Relaxed crystal structures

In3Se2 (R-3m), relaxed in r2SCAN+rVV10:
{"group": "R-3m", "cell": {"a": 3.91, "c": 34.057}, "sites": [["In", "3a", 0, 0, 0], ["In", "6c", 0, 0, 0.0815], ["Se", "6c", 0, 0, 0.2128]]}

In3Se2 (R-3m), relaxed in rev-vdW-DF2:
{"group": "R-3m", "cell": {"a": 4.134, "c": 27.565}, "sites": [["In", "3a", 0, 0, 0], ["In", "6c", 0, 0, 0.2054], ["Se", "6c", 0, 0, 0.4049]]}
